Relaxed surfaces of CaIn2Zn2 (I4/mmm)

Miller indices refer to the conventional cell with roughly a = 4.4 Å, c = 11.7 Å. A slab's termination, or an adsorbate's site, needn't be the most stable one. Unless it was free, the lattice is the bulk crystal's, which may come from another functional.

A (112) slab (6 Ca, 12 In and 12 Zn atoms), relaxed in r2SCAN:
30
Lattice="6.1676 0 0 0 6.6231 0 0 0 29.7803" pbc="T T F"
Zn 0 3.997 7.745
In 1.625 1.856 7.876
In 4.543 1.856 7.876
Ca 3.084 5.174 8.249
Zn 0 6.309 8.434
Zn 3.084 2.734 10.273
In 1.53 0.508 10.701
In 4.638 0.508 10.701
Ca 0 3.782 10.898
Zn 3.084 4.886 11.37
Zn 0 1.273 12.916
Ca 3.084 2.347 13.542
In 1.535 5.643 13.529
In 4.633 5.643 13.529
Zn 0 3.373 14.106
Zn 3.084 6.446 15.674
Ca 0 0.848 16.238
In 1.549 4.176 16.252
In 4.619 4.176 16.252
Zn 3.084 1.923 16.864
Zn 0 4.932 18.41
Ca 3.084 6.036 18.882
In 1.554 2.687 19.079
In 4.614 2.687 19.079
Zn 0 0.461 19.507
Zn 3.084 3.509 21.346
Ca 0 4.644 21.532
In 1.459 1.34 21.904
In 4.709 1.34 21.904
Zn 3.084 5.822 22.036

A (110) slab (10 Ca, 20 In and 20 Zn atoms), relaxed in r2SCAN:
50
Lattice="6.1676 0 0 0 11.7229 0 0 0 30.4389" pbc="T T F"
Zn 0 4.664 7.693
Zn 0 7.059 7.693
Ca 3.084 5.861 7.855
In 1.616 2.889 8.905
In 4.552 2.889 8.905
In 1.616 8.834 8.905
In 4.552 8.834 8.905
Zn 0 1.21 10.416
Zn 0 10.513 10.416
Ca 3.084 0 10.598
Zn 3.084 4.663 10.701
Zn 3.084 7.06 10.701
Ca 0 5.861 10.787
In 1.524 2.904 12.075
In 4.643 2.904 12.075
In 1.524 8.819 12.075
In 4.643 8.819 12.075
Ca 0 0 13.621
Zn 3.084 1.21 13.641
Zn 3.084 10.513 13.641
Zn 0 4.649 13.684
Ca 3.084 5.861 13.743
Zn 0 7.074 13.684
In 1.544 2.931 15.219
In 4.624 2.931 15.219
In 1.544 8.792 15.219
In 4.624 8.792 15.219
Ca 3.084 0 16.696
Zn 0 1.213 16.755
Zn 3.084 4.651 16.798
Ca 0 5.861 16.818
Zn 3.084 7.072 16.798
Zn 0 10.51 16.755
In 1.524 2.957 18.364
In 4.643 2.957 18.364
In 1.524 8.765 18.364
In 4.643 8.765 18.364
Ca 0 0 19.652
Zn 3.084 1.199 19.738
Zn 3.084 10.524 19.738
Ca 3.084 5.861 19.841
Zn 0 4.651 20.023
Zn 0 7.072 20.023
In 1.616 2.972 21.534
In 4.552 2.972 21.534
In 1.616 8.751 21.534
In 4.552 8.751 21.534
Ca 3.084 0 22.584
Zn 0 1.198 22.746
Zn 0 10.525 22.746

A (100) slab (6 Ca, 12 In and 12 Zn atoms), relaxed in r2SCAN:
30
Lattice="4.3611 0 0 0 11.7229 0 0 0 25.9228" pbc="T T F"
In 2.181 2.895 7.327
In 2.181 8.828 7.327
Zn 0 4.628 7.483
Zn 0 7.095 7.483
Ca 0 0 7.74
Zn 2.181 1.218 9.631
Zn 2.181 10.505 9.631
In 0 2.912 9.658
Ca 2.181 5.861 9.676
In 0 8.811 9.658
Zn 0 4.656 11.829
Zn 0 7.067 11.829
Ca 0 0 11.919
In 2.181 2.906 11.86
In 2.181 8.817 11.86
Ca 2.181 5.861 14.004
Zn 2.181 1.206 14.093
In 0 2.956 14.062
In 0 8.767 14.062
Zn 2.181 10.517 14.093
Ca 0 0 16.247
In 2.181 2.949 16.265
Zn 0 4.644 16.292
Zn 0 7.079 16.292
In 2.181 8.774 16.265
Ca 2.181 5.861 18.182
Zn 2.181 1.234 18.44
Zn 2.181 10.489 18.44
In 0 2.967 18.596
In 0 8.756 18.596

A (213) slab (12 Ca, 24 In and 24 Zn atoms), relaxed in r2SCAN:
60
Lattice="6.6231 0 0 2.8717 19.291 0 0 0 25.4904" pbc="T T F"
In 3.284 1.369 7.808
Ca 6.633 0.195 7.876
In 4.861 11.106 7.942
Zn 5.411 3.079 8.123
Zn 6.946 12.858 8.101
Zn 1.139 2.896 8.703
In 3.277 4.573 8.667
In 4.719 14.253 8.661
Zn 2.593 12.556 8.787
Ca 6.624 5.883 9.418
In 3.341 7.364 9.489
Ca 8.088 15.563 9.48
In 4.793 17.045 9.474
Zn 5.516 9.015 9.602
Zn 6.979 18.678 9.583
In 3.264 10.4 10.419
In 1.899 0.763 10.542
Zn 7.732 8.668 10.52
Zn 9.162 18.32 10.642
Ca 5.187 2.178 11.129
Ca 6.658 11.825 11.138
Zn 4.172 5.307 11.327
Zn 5.596 15.004 11.338
In 1.924 3.685 11.352
In 3.38 13.342 11.38
In 1.94 6.628 12.271
Zn 6.308 4.964 12.415
In 3.368 16.297 12.351
Zn 7.732 14.628 12.459
Ca 5.204 8.098 12.709
Ca 6.607 17.75 12.781
Zn 4.078 11.219 13.032
Zn 2.631 1.593 13.076
In 1.819 9.551 13.139
In 3.247 19.219 13.219
In 7.015 2.872 14.138
In 8.431 12.506 14.11
Zn 4.767 1.25 14.164
Zn 6.214 10.844 14.152
Ca 3.752 4.379 14.361
Ca 5.152 14.023 14.353
Zn 2.649 7.528 14.848
In 7.039 5.794 14.948
Zn 4.078 17.18 14.971
In 8.546 15.448 15.071
Zn 4.832 7.17 15.907
Zn 6.295 16.832 15.888
In 7.017 8.803 16.017
Ca 3.723 10.284 16.01
In 8.469 18.484 16.001
Ca 2.315 0.673 16.073
Zn 2.594 13.292 16.703
In 5.662 1.984 16.824
Zn 1.177 3.661 16.787
In 7.091 11.594 16.829
Zn 3.527 3.478 17.368
Zn 4.864 12.989 17.389
In 6.95 14.741 17.549
Ca 2.306 6.361 17.615
In 5.655 5.187 17.682
